Relaxed structures: AgHg2AlS4

In AgHg2AlS4, every Ag atom was replaced by Na, Cu or Au. Each began in the structure of AgHg2AlS4, and the atoms and the lattice relaxed within its symmetry.

AgHg2AlS4 (I-42m), relaxed in OFR2 (VASP):
{"group": "I-42m", "cell": {"a": 5.793, "c": 11.066}, "sites": [["Ag", "2a", 0, 0, 0], ["Al", "2b", 0, 0, 0.5], ["Hg", "4d", 0, 0.5, 0.25], ["S", "8i", 0.2303, 0.2303, 0.6127]]}

AgHg2AlS4 (I-42m), relaxed in SOGGA11-X (VASP):
{"group": "I-42m", "cell": {"a": 5.901, "c": 11.147}, "sites": [["Ag", "2a", 0, 0, 0], ["Al", "2b", 0, 0, 0.5], ["Hg", "4d", 0, 0.5, 0.25], ["S", "8i", 0.2245, 0.2245, 0.6149]]}

NaHg2AlS4 (I-42m), relaxed in OFR2 (VASP):
{"group": "I-42m", "cell": {"a": 6.091, "c": 10.312}, "sites": [["Al", "2b", 0, 0, 0.5], ["Hg", "4d", 0, 0.5, 0.25], ["Na", "2a", 0, 0, 0], ["S", "8i", 0.2205, 0.2205, 0.6167]]}

NaHg2AlS4 (I-42m), relaxed in SOGGA11-X (VASP):
{"group": "I-42m", "cell": {"a": 6.092, "c": 10.683}, "sites": [["Al", "2b", 0, 0, 0.5], ["Hg", "4d", 0, 0.5, 0.25], ["Na", "2a", 0, 0, 0], ["S", "8i", 0.2178, 0.2178, 0.6176]]}

CuHg2AlS4 (I-42m), relaxed in HSE06 (our DFT code):
{"group": "I-42m", "cell": {"a": 5.597, "c": 11.273}, "sites": [["Al", "2b", 0, 0, 0.5], ["Cu", "2a", 0, 0, 0], ["Hg", "4d", 0, 0.5, 0.25], ["S", "8i", 0.2431, 0.2431, 0.6076]]}

CuHg2AlS4 (I-42m), relaxed in OFR2 (VASP):
{"group": "I-42m", "cell": {"a": 5.508, "c": 11.42}, "sites": [["Al", "2b", 0, 0, 0.5], ["Cu", "2a", 0, 0, 0], ["Hg", "4d", 0, 0.5, 0.25], ["S", "8i", 0.2479, 0.2479, 0.6053]]}

CuHg2AlS4 (I-42m), relaxed in SOGGA11-X (VASP):
{"group": "I-42m", "cell": {"a": 5.666, "c": 11.31}, "sites": [["Al", "2b", 0, 0, 0.5], ["Cu", "2a", 0, 0, 0], ["Hg", "4d", 0, 0.5, 0.25], ["S", "8i", 0.2398, 0.2398, 0.608]]}

AuHg2AlS4 (I-42m), relaxed in OFR2 (VASP):
{"group": "I-42m", "cell": {"a": 5.724, "c": 11.272}, "sites": [["Al", "2b", 0, 0, 0.5], ["Au", "2a", 0, 0, 0], ["Hg", "4d", 0, 0.5, 0.25], ["S", "8i", 0.2326, 0.2326, 0.6119]]}

AuHg2AlS4 (I-42m), relaxed in SOGGA11-X (VASP):
{"group": "I-42m", "cell": {"a": 5.843, "c": 11.276}, "sites": [["Al", "2b", 0, 0, 0.5], ["Au", "2a", 0, 0, 0], ["Hg", "4d", 0, 0.5, 0.25], ["S", "8i", 0.2269, 0.2269, 0.6139]]}

AuHg2AlS4 (I-42m), held on the lattice of AgHg2AlS4, relaxed in OFR2 (VASP):
{"group": "I-42m", "cell": {"a": 5.793, "c": 11.065}, "sites": [["Al", "2b", 0, 0, 0.5], ["Au", "2a", 0, 0, 0], ["Hg", "4d", 0, 0.5, 0.25], ["S", "8i", 0.2323, 0.2323, 0.6118]]}

AuHg2AlS4 (I-42m), held on the lattice of AgHg2AlS4, relaxed in SOGGA11-X (VASP):
{"group": "I-42m", "cell": {"a": 5.901, "c": 11.148}, "sites": [["Al", "2b", 0, 0, 0.5], ["Au", "2a", 0, 0, 0], ["Hg", "4d", 0, 0.5, 0.25], ["S", "8i", 0.2263, 0.2263, 0.614]]}
